Relaxed structures: Fm-3m Au(111) on R-3m LiRhO2(0001)

2 cells of Au(111) on 2 of LiRhO2(0001), with [10-1] along [1-210]; the film is strained by +4.4% and +4.4% in the plane and −5.6% along its normal. The learned potential PET-MAD placed the film on the substrate, for up to three pairs of terminations. DFT then relaxed up to 6 Å on each side of the interface, with the rest of the substrate held and the rest of the film rigid, and the same atoms of each slab alone.

The interface (10 Au, 8 Li, 16 O and 8 Rh atoms), relaxed in r2SCAN+rVV10:
42
Lattice="3.0343 0 0 0 5.2556 0 0 0 43.2" pbc="T T F"
Li 0 3.55 7.054
O 1.516 2.678 7.827
O 3.033 5.221 7.897
Rh 3.033 1.746 8.917
Rh 1.516 4.392 8.988
O 1.514 0.913 10.021
O 3.033 3.472 10.053
Li 1.521 2.633 11.266
Li 0.005 5.253 11.283
O 0 1.752 12.501
O 1.517 4.38 12.501
Rh 1.517 0.876 13.586
Rh 0 3.504 13.586
O 0 0 14.671
O 1.517 2.628 14.671
Li 0 1.752 15.915
Li 1.517 4.38 15.915
O 1.517 0.876 17.159
O 0 3.504 17.159
Rh 0 0 18.244
Rh 1.517 2.628 18.244
O 0 1.752 19.329
O 1.517 4.38 19.329
Li 1.511 0.879 20.575
Li 3.026 3.502 20.595
O 1.512 2.643 21.827
O 3.029 5.225 21.846
Rh 3.029 1.736 22.903
Rh 1.512 4.381 22.946
O 1.512 0.897 23.952
O 3.029 3.46 23.991
Li 1.51 2.601 24.939
Au 1.503 0.717 27.008
Au 3.023 3.381 27.084
Au 3.02 1.596 29.281
Au 1.504 4.252 29.309
Au 1.504 2.5 31.516
Au 3.021 5.128 31.516
Au 1.504 0.747 33.753
Au 3.022 3.375 33.753
Au 3.024 1.626 36.029
Au 1.507 4.254 36.029

The slab of R-3m LiRhO2(0001) alone (8 Li, 16 O and 8 Rh atoms), relaxed in r2SCAN+rVV10:
32
Lattice="3.0343 0 0 0 5.2556 0 0 0 32" pbc="T T F"
Li 0 3.55 7.134
O 1.516 2.678 7.907
O 3.033 5.221 7.977
Rh 3.033 1.746 8.996
Rh 1.516 4.392 9.067
O 1.514 0.913 10.1
O 3.033 3.472 10.133
Li 1.521 2.633 11.345
Li 0.005 5.253 11.363
O 0 1.752 12.581
O 1.517 4.38 12.581
Rh 1.517 0.876 13.666
Rh 0 3.504 13.666
O 0 0 14.751
O 1.517 2.628 14.751
Li 0 1.752 15.994
Li 1.517 4.38 15.994
O 1.517 0.876 17.238
O 0 3.504 17.238
Rh 0 0 18.323
Rh 1.517 2.628 18.323
O 0 1.752 19.408
O 1.517 4.38 19.408
Li 1.516 0.883 20.641
Li 3.033 3.498 20.664
O 1.517 2.65 21.884
O 0 5.223 21.912
Rh 0 1.738 22.954
Rh 1.517 4.385 23.006
O 1.517 0.907 24.026
O 0 3.453 24.098
Li 1.517 2.594 24.886

The strained slab of Fm-3m Au(111) alone (10 Au atoms), relaxed in r2SCAN+rVV10:
10
Lattice="3.0343 0 0 0 5.2556 0 0 0 22.4" pbc="T T F"
Au 1.5 0.722 6.753
Au 3.017 3.349 6.753
Au 3.017 1.597 8.981
Au 1.5 4.224 8.981
Au 1.5 2.485 11.197
Au 3.018 5.113 11.197
Au 1.501 0.732 13.435
Au 3.019 3.36 13.435
Au 3.021 1.611 15.71
Au 1.504 4.239 15.71
